Relaxed surfaces of Cu2TiAl (Fm-3m)

Miller indices refer to the conventional cell with roughly a = 6.0 Å. A slab's termination, or an adsorbate's site, needn't be the most stable one. Unless it was free, the lattice is the bulk crystal's, which may come from another functional.

A (110) slab with H added as an adsorbate (Al8Cu16HTi8), relaxed in RPBE with the first 16 atoms held:
33
Lattice="4.3059 6.0894 0 -4.3059 6.0894 0 0 0 21.1588" pbc="T T F"
Ti 0 0 6.135
Al 0 3.045 6.095
Cu -2.153 4.601 6.096
Cu 2.153 4.601 6.096
Ti 0 6.089 6.135
Cu -2.153 7.578 6.096
Cu 2.153 7.578 6.096
Al 0 9.134 6.095
Ti -2.153 3.045 8.229
Ti 2.153 3.045 8.229
Al -2.153 6.089 8.249
Al 2.153 6.089 8.249
Cu 0 1.507 8.269
Cu 0 4.583 8.269
Cu 0 7.596 8.269
Cu 0 10.672 8.269
Ti 0 0.023 10.442
Al 0 3.045 10.387
Cu -2.178 4.547 10.39
Cu 2.178 4.547 10.39
Ti 0 6.067 10.442
Cu -2.127 7.632 10.39
Cu 2.127 7.632 10.39
Al 0 9.134 10.393
Ti -2.03 3.045 12.525
Ti 2.03 3.045 12.525
Cu 0 7.72 12.535
Cu 0 10.549 12.535
Al -2.153 6.089 12.574
Al 2.153 6.089 12.574
Cu 0 1.333 12.691
Cu 0 4.756 12.691
H 0 3.045 13.387

A (110) slab with H added as an adsorbate (Al8Cu16HTi8), relaxed in RPBE with the first 16 atoms held:
33
Lattice="4.3059 6.0894 0 -4.3059 6.0894 0 0 0 21.1588" pbc="T T F"
Ti 0 0 6.135
Al 0 3.045 6.095
Cu -2.153 4.601 6.096
Cu 2.153 4.601 6.096
Ti 0 6.089 6.135
Cu -2.153 7.578 6.096
Cu 2.153 7.578 6.096
Al 0 9.134 6.095
Ti -2.153 3.045 8.229
Ti 2.153 3.045 8.229
Al -2.153 6.089 8.249
Al 2.153 6.089 8.249
Cu 0 1.507 8.269
Cu 0 4.583 8.269
Cu 0 7.596 8.269
Cu 0 10.672 8.269
Al -0.011 3.04 10.397
Cu -2.155 4.571 10.395
Cu 2.131 4.553 10.368
Ti -0.007 6.093 10.446
Cu -2.164 7.639 10.352
Cu 2.151 7.62 10.404
Al 0.008 9.145 10.432
Ti -0.004 12.169 10.43
Cu 0.015 1.572 12.54
Ti -2.142 3.077 12.525
Cu 0.06 4.527 12.534
Ti -2.126 9.118 12.495
Al -2.137 6.122 12.555
Al 2.19 6.064 12.575
Cu 0.04 7.621 12.58
Cu 0.006 10.629 12.672
H -2.777 4.595 13.581

A (110) slab with H added as an adsorbate (Al8Cu16HTi8), relaxed in RPBE with the first 16 atoms held:
33
Lattice="4.3059 6.0894 0 -4.3059 6.0894 0 0 0 21.1588" pbc="T T F"
Ti 0 0 6.135
Al 0 3.045 6.095
Cu -2.153 4.601 6.096
Cu 2.153 4.601 6.096
Ti 0 6.089 6.135
Cu -2.153 7.578 6.096
Cu 2.153 7.578 6.096
Al 0 9.134 6.095
Ti -2.153 3.045 8.229
Ti 2.153 3.045 8.229
Al -2.153 6.089 8.249
Al 2.153 6.089 8.249
Cu 0 1.507 8.269
Cu 0 4.583 8.269
Cu 0 7.596 8.269
Cu 0 10.672 8.269
Cu -2.153 4.536 10.343
Al 0.01 3.048 10.409
Cu 2.153 4.555 10.411
Ti -4.299 6.092 10.442
Ti -0.006 6.092 10.442
Cu -2.153 7.614 10.401
Cu 2.153 7.63 10.377
Al -0.01 9.137 10.409
Ti -2.153 3.089 12.499
Ti -2.153 9.089 12.547
Cu -0.058 1.573 12.555
Cu 0.02 4.535 12.561
Al -2.153 6.057 12.55
Al 2.153 6.111 12.572
Cu 0.058 7.662 12.555
Cu -0.02 10.625 12.561
H -2.153 7.514 13.635
